Relaxed structures: Au

Superlattices of Au and Pd were built with (111) interfaces. Each has n planes of Au and then n of Pd, and n was varied. Each stands free: its atoms and lattice relaxed, so the two kinds of layer share one in-plane lattice. The two pure crystals are given unstrained, in the same structure.

Au (Im-3m), relaxed in LDA (ABINIT):
{"group": "Im-3m", "cell": {"a": 3.211}, "sites": [["Au", "2a", 0, 0, 0]]}

Au (Im-3m), relaxed in r2SCAN-L (VASP):
{"group": "Im-3m", "cell": {"a": 3.309}, "sites": [["Au", "2a", 0, 0, 0]]}

Au (Im-3m), relaxed in TPSS (VASP):
{"group": "Im-3m", "cell": {"a": 3.269}, "sites": [["Au", "2a", 0, 0, 0]]}

PdAu (Pm-3m), 1 + 1 superlattice, relaxed in r2SCAN (VASP):
{"group": "Pm-3m", "cell": {"a": 3.197}, "sites": [["Au", "1b", 0.5, 0.5, 0.5], ["Pd", "1a", 0, 0, 0]]}

PdAu (Pm-3m), 1 + 1 superlattice, relaxed in PBEsol (GPAW):
{"group": "Pm-3m", "cell": {"a": 3.173}, "sites": [["Au", "1b", 0.5, 0.5, 0.5], ["Pd", "1a", 0, 0, 0]]}

PdAu (Pm-3m), 1 + 1 superlattice, relaxed in LDA (ABINIT):
{"group": "Pm-3m", "cell": {"a": 3.131}, "sites": [["Au", "1b", 0.5, 0.5, 0.5], ["Pd", "1a", 0, 0, 0]]}

PdAu (Pm-3m), 1 + 1 superlattice, relaxed in r2SCAN-L (VASP):
{"group": "Pm-3m", "cell": {"a": 3.222}, "sites": [["Au", "1b", 0.5, 0.5, 0.5], ["Pd", "1a", 0, 0, 0]]}

PdAu (Pm-3m), 1 + 1 superlattice, relaxed in TPSS (VASP):
{"group": "Pm-3m", "cell": {"a": 3.187}, "sites": [["Au", "1b", 0.5, 0.5, 0.5], ["Pd", "1a", 0, 0, 0]]}

PdAu (Fd-3m), 2 + 2 superlattice, unstable to distortion according to a learned potential, relaxed in r2SCAN (VASP):
{"group": "Fd-3m", "origin": 2, "cell": {"a": 6.4}, "sites": [["Au", "8a", 0.125, 0.125, 0.125], ["Pd", "8b", 0.125, 0.125, 0.625]]}

PdAu (Fd-3m), 2 + 2 superlattice, unstable to distortion according to a learned potential, relaxed in PBEsol (GPAW):
{"group": "Fd-3m", "origin": 2, "cell": {"a": 6.355}, "sites": [["Au", "8a", 0.125, 0.125, 0.125], ["Pd", "8b", 0.125, 0.125, 0.625]]}

PdAu (Fd-3m), 2 + 2 superlattice, unstable to distortion according to a learned potential, relaxed in r2SCAN-L (VASP):
{"group": "Fd-3m", "origin": 2, "cell": {"a": 6.452}, "sites": [["Au", "8a", 0.125, 0.125, 0.125], ["Pd", "8b", 0.125, 0.125, 0.625]]}

PdAu (Fd-3m), 2 + 2 superlattice, unstable to distortion according to a learned potential, relaxed in TPSS (VASP):
{"group": "Fd-3m", "origin": 2, "cell": {"a": 6.384}, "sites": [["Au", "8a", 0.125, 0.125, 0.125], ["Pd", "8b", 0.125, 0.125, 0.625]]}

PdAu (Fd-3m), 2 + 2 superlattice, unstable to distortion according to a learned potential, relaxed in LDA (SIESTA):
{"group": "Fd-3m", "origin": 2, "cell": {"a": 6.279}, "sites": [["Au", "8a", 0.125, 0.125, 0.125], ["Pd", "8b", 0.125, 0.125, 0.625]]}

PdAu (P-3m1), 3 + 3 superlattice, unstable to distortion according to a learned potential, relaxed in r2SCAN (VASP):
{"group": "P-3m1", "cell": {"a": 4.535, "c": 5.517}, "sites": [["Au", "1a", 0, 0, 0], ["Au", "2d", "1/3", "2/3", 0.8193], ["Pd", "1b", 0, 0, 0.5], ["Pd", "2d", "1/3", "2/3", 0.3285]]}

PdAu (P-3m1), 3 + 3 superlattice, unstable to distortion according to a learned potential, relaxed in PBEsol (GPAW):
{"group": "P-3m1", "cell": {"a": 4.5, "c": 5.486}, "sites": [["Au", "1b", 0, 0, 0.5], ["Au", "2d", "1/3", "2/3", 0.6787], ["Pd", "1a", 0, 0, 0], ["Pd", "2d", "1/3", "2/3", 0.1688]]}

PdAu (P-3m1), 3 + 3 superlattice, unstable to distortion according to a learned potential, relaxed in r2SCAN-L (VASP):
{"group": "P-3m1", "cell": {"a": 4.573, "c": 5.559}, "sites": [["Au", "1a", 0, 0, 0], ["Au", "2d", "1/3", "2/3", 0.8183], ["Pd", "1b", 0, 0, 0.5], ["Pd", "2d", "1/3", "2/3", 0.3279]]}

PdAu (P-3m1), 3 + 3 superlattice, unstable to distortion according to a learned potential, relaxed in TPSS (VASP):
{"group": "P-3m1", "cell": {"a": 4.52, "c": 5.509}, "sites": [["Au", "1b", 0, 0, 0.5], ["Au", "2d", "1/3", "2/3", 0.6779], ["Pd", "1a", 0, 0, 0], ["Pd", "2d", "1/3", "2/3", 0.1691]]}

PdAu (P-3m1), 3 + 3 superlattice, unstable to distortion according to a learned potential, relaxed in LDA (SIESTA):
{"group": "P-3m1", "cell": {"a": 4.446, "c": 5.417}, "sites": [["Au", "1b", 0, 0, 0.5], ["Au", "2d", "1/3", "2/3", 0.6793], ["Pd", "1a", 0, 0, 0], ["Pd", "2d", "1/3", "2/3", 0.1685]]}

PdAu (R-3m), 4 + 4 superlattice, unstable to distortion according to a learned potential, relaxed in r2SCAN (VASP):
{"group": "R-3m", "cell": {"a": 4.528, "c": 22.166}, "sites": [["Au", "6c", 0, 0, 0.0659], ["Au", "6c", 0, 0, 0.3114], ["Pd", "6c", 0, 0, 0.1881], ["Pd", "6c", 0, 0, 0.4393]]}

PdAu (R-3m), 4 + 4 superlattice, unstable to distortion according to a learned potential, relaxed in PBEsol (GPAW):
{"group": "R-3m", "cell": {"a": 4.495, "c": 22.019}, "sites": [["Au", "6c", 0, 0, 0.0658], ["Au", "6c", 0, 0, 0.3116], ["Pd", "6c", 0, 0, 0.188], ["Pd", "6c", 0, 0, 0.4397]]}

PdAu (R-3m), 4 + 4 superlattice, unstable to distortion according to a learned potential, relaxed in r2SCAN-L (VASP):
{"group": "R-3m", "cell": {"a": 4.564, "c": 22.342}, "sites": [["Au", "6c", 0, 0, 0.0661], ["Au", "6c", 0, 0, 0.3114], ["Pd", "6c", 0, 0, 0.1882], ["Pd", "6c", 0, 0, 0.4394]]}

PdAu (R-3m), 4 + 4 superlattice, unstable to distortion according to a learned potential, relaxed in TPSS (VASP):
{"group": "R-3m", "cell": {"a": 4.516, "c": 22.098}, "sites": [["Au", "6c", 0, 0, 0.1884], ["Au", "6c", 0, 0, 0.4345], ["Pd", "6c", 0, 0, 0.0607], ["Pd", "6c", 0, 0, 0.3121]]}

PdAu (R-3m), 4 + 4 superlattice, unstable to distortion according to a learned potential, relaxed in LDA (SIESTA):
{"group": "R-3m", "cell": {"a": 4.441, "c": 21.753}, "sites": [["Au", "6c", 0, 0, 0.0662], ["Au", "6c", 0, 0, 0.3117], ["Pd", "6c", 0, 0, 0.1881], ["Pd", "6c", 0, 0, 0.4398]]}

Pd (Im-3m), unstable to distortion according to a learned potential, relaxed in r2SCAN-L (VASP):
{"group": "Im-3m", "cell": {"a": 3.134}, "sites": [["Pd", "2a", 0, 0, 0]]}

Pd (Im-3m), unstable to distortion according to a learned potential, relaxed in TPSS (VASP):
{"group": "Im-3m", "cell": {"a": 3.107}, "sites": [["Pd", "2a", 0, 0, 0]]}
